Relaxed crystal structures

CaCu3V4O12 (Im-3), relaxed in PBE:
{"group": "Im-3", "cell": {"a": 7.319}, "sites": [["Ca", "2a", 0, 0, 0], ["Cu", "6b", 0, 0.5, 0.5], ["V", "8c", 0.25, 0.25, 0.25], ["O", "24g", 0, 0.185, 0.2987]]}

YVO4 (I41/amd), relaxed in PBE:
{"group": "I4_1/amd", "origin": 2, "cell": {"a": 7.191, "c": 6.312}, "sites": [["Y", "4a", 0, 0.75, 0.125], ["V", "4b", 0, 0.25, 0.375], ["O", "16h", 0, 0.4339, 0.2011]]}

Hf2VO5 (Cmcm), relaxed in PBE:
{"group": "Cmcm", "cell": {"a": 4.091, "b": 10.201, "c": 10.404}, "sites": [["V", "4c", 0, 0.197, 0.25], ["Hf", "8f", 0, 0.1384, 0.5688], ["O", "4c", 0, 0.7642, 0.25], ["O", "8f", 0, 0.05, 0.1148], ["O", "8f", 0, 0.3121, 0.065]]}

Hf5V2O13 (Cm), relaxed in PBE:
{"group": "Cm", "cell": {"a": 11.145, "b": 3.963, "c": 13.004, "beta": 107.24}, "sites": [["Hf", "2a", 0, 0, 0], ["Hf", "2a", 0.0773, 0, 0.7732], ["Hf", "2a", 0.3056, 0, 0.0781], ["Hf", "2a", 0.5488, 0, 0.3726], ["Hf", "2a", 0.7697, 0, 0.6914], ["V", "2a", 0.2414, 0, 0.2958], ["V", "2a", 0.8442, 0, 0.4804], ["O", "2a", 0.079, 0, 0.3529], ["O", "2a", 0.1502, 0, 0.1405], ["O", "2a", 0.1555, 0, 0.9388], ["O", "2a", 0.2292, 0, 0.7024], ["O", "2a", 0.3893, 0, 0.2422], ["O", "2a", 0.3902, 0, 0.4446], ["O", "2a", 0.4619, 0, 0.0128], ["O", "2a", 0.6169, 0, 0.7597], ["O", "2a", 0.6913, 0, 0.5223], ["O", "2a", 0.7212, 0, 0.3212], ["O", "2a", 0.8426, 0, 0.0619], ["O", "2a", 0.9187, 0, 0.831], ["O", "2a", 0.9284, 0, 0.6321]]}

Ga2Hf5O13 (Cm), no spin, relaxed in PBE:
{"group": "Cm", "cell": {"a": 11.224, "b": 3.958, "c": 13.035, "beta": 108.13}, "sites": [["Hf", "2a", 0, 0, 0], ["Hf", "2a", 0.0741, 0, 0.7733], ["Hf", "2a", 0.3074, 0, 0.0779], ["Hf", "2a", 0.5463, 0, 0.3749], ["Hf", "2a", 0.7642, 0, 0.6928], ["Ga", "2a", 0.238, 0, 0.2922], ["Ga", "2a", 0.839, 0, 0.4841], ["O", "2a", 0.0851, 0, 0.3491], ["O", "2a", 0.1513, 0, 0.1394], ["O", "2a", 0.1542, 0, 0.9396], ["O", "2a", 0.2258, 0, 0.7059], ["O", "2a", 0.3891, 0, 0.2428], ["O", "2a", 0.3931, 0, 0.4459], ["O", "2a", 0.4606, 0, 0.0119], ["O", "2a", 0.6138, 0, 0.7605], ["O", "2a", 0.6847, 0, 0.5256], ["O", "2a", 0.734, 0, 0.3335], ["O", "2a", 0.8445, 0, 0.0617], ["O", "2a", 0.9177, 0, 0.8302], ["O", "2a", 0.9232, 0, 0.6319]]}

HfTa4VO3 (Pmmn), relaxed in PBE:
{"group": "Pmmn", "origin": 2, "cell": {"a": 3.728, "b": 3.299, "c": 21.218}, "sites": [["Hf", "2a", 0.25, 0.25, 0.0719], ["V", "2a", 0.25, 0.25, 0.817], ["Ta", "2a", 0.25, 0.25, 0.2461], ["Ta", "2a", 0.25, 0.25, 0.6833], ["Ta", "2a", 0.25, 0.25, 0.3901], ["Ta", "2a", 0.25, 0.25, 0.5369], ["O", "2b", 0.25, 0.75, 0.0216], ["O", "2b", 0.25, 0.75, 0.1603], ["O", "2b", 0.25, 0.75, 0.889]]}

HfTa4VO3 (Pmn21), relaxed in PBE:
{"group": "Pmn2_1", "cell": {"a": 3.176, "b": 17.021, "c": 4.82}, "sites": [["Hf", "2a", 0, 0.0718, 0], ["Ta", "2a", 0, 0.2311, 0.6519], ["Ta", "2a", 0, 0.7643, 0.6537], ["V", "2a", 0, 0.3661, 0.1613], ["Ta", "2a", 0, 0.6312, 0.1609], ["Ta", "2a", 0, 0.5051, 0.6622], ["O", "2a", 0, 0.9911, 0.6636], ["O", "2a", 0, 0.8575, 0.3164], ["O", "2a", 0, 0.1531, 0.314]]}
